Relaxed structures: Na(110) on TiO2-ended BaTiO3(001) (cubic perovskite structure)

The metal film is strained to fit the substrate, and the learned potential PET-MAD placed it. DFT then relaxed the substrate's upper half and the film's two nearest planes, with the rest of the film rigid.

The substrate's slab alone (18 Ba, 54 O and 18 Ti atoms), relaxed in r2SCAN+rVV10:
90
Lattice="3.9824 3.9824 0 -11.9472 11.9472 0 0 0 32.4632" pbc="T T F"
Ba 0.006 0.007 5.522
O 1.987 1.987 5.5
Ba -3.976 3.989 5.522
Ba 0.006 3.989 5.522
O -1.995 5.97 5.5
O 1.987 5.97 5.5
Ba -7.959 7.972 5.522
Ba -3.976 7.972 5.522
O -5.978 9.952 5.5
O -1.995 9.952 5.5
Ba -7.959 11.954 5.522
O -5.977 13.934 5.5
Ti -1.978 2.006 7.387
O -0.008 1.987 7.413
Ti 2.004 2.006 7.387
O -1.995 3.974 7.413
O 1.987 3.974 7.413
Ti -5.96 5.988 7.387
O -3.99 5.969 7.413
Ti -1.978 5.988 7.387
O -0.008 5.969 7.413
O -5.978 7.957 7.413
O -1.995 7.957 7.413
Ti -9.943 9.97 7.387
O -7.972 9.952 7.413
Ti -5.96 9.97 7.387
O -3.99 9.952 7.413
O -9.96 11.939 7.413
O -5.978 11.939 7.413
O -7.972 13.934 7.413
Ba 0 0 9.457
O -1.991 1.991 9.457
O 1.991 1.991 9.457
Ba -3.982 3.982 9.457
Ba 0 3.982 9.457
O -5.974 5.974 9.457
O -1.991 5.974 9.457
Ba -7.965 7.965 9.457
Ba -3.982 7.965 9.457
O -9.956 9.956 9.457
O -5.974 9.956 9.457
Ba -7.965 11.947 9.457
O -0.05 2.022 11.434
O -2.019 4.038 11.437
O 1.964 4.039 11.436
Ti -1.928 5.906 11.412
Ti 2.054 5.905 11.412
O -4.032 6.004 11.434
O -0.05 6.005 11.434
O -6.001 8.019 11.436
O -2.019 8.019 11.436
Ti -5.91 9.886 11.412
Ti -1.927 9.887 11.412
O -8.014 9.986 11.434
O -4.032 9.986 11.435
O -9.983 12.001 11.436
O -6.001 12.001 11.436
Ti -9.894 13.869 11.411
Ti -5.91 13.868 11.412
O -8.015 13.969 11.434
O -1.993 2.018 13.444
O 1.988 2.018 13.444
O -5.976 6.002 13.445
O -1.994 6.003 13.444
O -9.959 9.983 13.444
O -5.976 9.984 13.444
Ba -0.01 3.97 13.521
Ba -3.991 7.952 13.521
Ba -0.008 7.952 13.522
Ba -7.974 11.934 13.521
Ba -3.991 11.935 13.522
Ba -7.974 15.916 13.52
Ti 1.907 1.92 15.319
Ti -2.077 5.903 15.319
Ti 1.908 5.901 15.319
Ti -6.058 9.887 15.319
Ti -2.075 9.886 15.319
Ti -6.059 13.869 15.319
O 0.092 2.056 15.446
O -1.939 4.089 15.441
O 2.045 4.087 15.442
O -3.889 6.041 15.446
O 0.093 6.039 15.446
O -5.92 8.073 15.443
O -1.937 8.073 15.443
O -7.872 10.023 15.445
O -3.89 10.024 15.445
O -9.903 12.052 15.442
O -5.92 12.055 15.443
O -7.873 14.004 15.445

The strained film alone (32 Na atoms), relaxed in r2SCAN+rVV10:
32
Lattice="3.9824 3.9824 0 -11.9472 11.9472 0 0 0 32.4632" pbc="T T F"
Na 1.212 6.739 17.818
Na -5.39 9.357 17.849
Na -1.862 9.812 18.043
Na -2.287 6.256 18.074
Na -8.333 12.306 18.118
Na -7.801 15.746 18.059
Na 0.685 3.282 18.208
Na -4.832 12.779 18.152
Na 2.619 5.324 20.939
Na -3.844 7.806 20.938
Na -0.318 8.264 20.927
Na -6.792 10.753 20.974
Na -3.316 11.26 21.03
Na -9.803 13.764 21.02
Na -0.855 4.816 21.055
Na -6.337 14.28 21.069
Na 0.638 3.308 23.989
Na -2.349 6.295 23.989
Na 1.135 6.793 23.989
Na -5.336 9.282 23.989
Na -1.851 9.78 23.989
Na -8.323 12.269 23.989
Na -4.838 12.766 23.989
Na -7.825 15.753 23.989
Na -0.856 4.802 26.966
Na 2.629 5.299 26.966
Na -3.843 7.788 26.966
Na -0.358 8.286 26.966
Na -6.829 10.775 26.966
Na -3.345 11.273 26.966
Na -9.816 13.762 26.966
Na -6.332 14.26 26.966

The substrate's slab alone (18 Ba, 54 O and 18 Ti atoms), relaxed in r2SCAN+rVV10:
90
Lattice="3.9824 3.9824 0 -11.9472 11.9472 0 0 0 32.4632" pbc="T T F"
Ba 0.006 0.007 5.522
O 1.987 1.987 5.5
Ba -3.976 3.989 5.522
Ba 0.006 3.989 5.522
O -1.995 5.97 5.5
O 1.987 5.97 5.5
Ba -7.959 7.972 5.522
Ba -3.976 7.972 5.522
O -5.978 9.952 5.5
O -1.995 9.952 5.5
Ba -7.959 11.954 5.522
O -5.977 13.934 5.5
Ti -1.978 2.006 7.387
O -0.008 1.987 7.413
Ti 2.004 2.006 7.387
O -1.995 3.974 7.413
O 1.987 3.974 7.413
Ti -5.96 5.988 7.387
O -3.99 5.969 7.413
Ti -1.978 5.988 7.387
O -0.008 5.969 7.413
O -5.978 7.957 7.413
O -1.995 7.957 7.413
Ti -9.943 9.97 7.387
O -7.972 9.952 7.413
Ti -5.96 9.97 7.387
O -3.99 9.952 7.413
O -9.96 11.939 7.413
O -5.978 11.939 7.413
O -7.972 13.934 7.413
Ba 0 0 9.457
O -1.991 1.991 9.457
O 1.991 1.991 9.457
Ba -3.982 3.982 9.457
Ba 0 3.982 9.457
O -5.974 5.974 9.457
O -1.991 5.974 9.457
Ba -7.965 7.965 9.457
Ba -3.982 7.965 9.457
O -9.956 9.956 9.457
O -5.974 9.956 9.457
Ba -7.965 11.947 9.457
Ti -1.984 1.983 11.405
O -0.005 1.992 11.427
O -1.993 3.987 11.427
O 1.989 3.987 11.427
O -3.988 5.975 11.427
Ti -1.984 5.966 11.405
O -0.005 5.975 11.427
O -5.975 7.969 11.427
O -1.993 7.97 11.427
Ti -9.949 9.948 11.405
Ti -5.966 9.948 11.405
Ti -1.984 9.948 11.405
O -7.97 9.957 11.427
O -3.988 9.957 11.427
O -9.958 11.952 11.427
O -5.975 11.952 11.427
Ti -9.949 13.931 11.405
O -7.97 13.94 11.427
O 1.979 2.003 13.433
O -2.004 5.985 13.433
O 1.979 5.985 13.433
O -5.986 9.967 13.433
O -2.004 9.967 13.433
O -5.986 13.95 13.433
Ba 0.011 3.971 13.505
Ba -3.972 7.953 13.505
Ba 0.011 7.953 13.505
Ba -7.954 11.935 13.505
Ba -3.972 11.935 13.505
Ba -7.954 15.918 13.505
Ti -1.914 5.895 15.31
Ti 2.069 5.895 15.31
Ti -5.896 9.877 15.31
Ti -1.914 9.877 15.31
Ti -9.878 13.86 15.31
Ti -5.896 13.86 15.31
O -0.1 2.05 15.434
O -2.051 4.081 15.434
O 1.931 4.081 15.434
O -4.082 6.032 15.434
O -0.1 6.032 15.434
O -6.034 8.064 15.434
O -2.051 8.064 15.434
O -8.065 10.015 15.434
O -4.082 10.015 15.434
O -10.016 12.046 15.434
O -6.034 12.046 15.434
O -8.065 13.997 15.434

The strained film alone (32 Na atoms), relaxed in r2SCAN+rVV10:
32
Lattice="3.9824 3.9824 0 -11.9472 11.9472 0 0 0 32.4632" pbc="T T F"
Na -2.865 3.091 17.633
Na 0.619 3.589 17.633
Na -5.852 6.078 17.633
Na -2.368 6.576 17.633
Na -8.839 9.065 17.633
Na -5.354 9.562 17.633
Na -11.826 12.051 17.633
Na -8.341 12.549 17.633
Na -1.372 1.598 20.609
Na -4.359 4.584 20.609
Na -0.874 5.082 20.609
Na -7.346 7.571 20.609
Na -3.861 8.069 20.609
Na -10.332 10.558 20.609
Na -6.848 11.056 20.609
Na -9.835 14.043 20.609
Na -2.865 3.091 23.585
Na 0.619 3.589 23.585
Na -5.852 6.078 23.585
Na -2.368 6.576 23.585
Na -8.839 9.065 23.585
Na -5.354 9.562 23.585
Na -11.826 12.051 23.585
Na -8.341 12.549 23.585
Na -1.372 1.598 26.562
Na -4.359 4.584 26.562
Na -0.874 5.082 26.562
Na -7.346 7.571 26.562
Na -3.861 8.069 26.562
Na -10.332 10.558 26.562
Na -6.848 11.056 26.562
Na -9.835 14.043 26.562
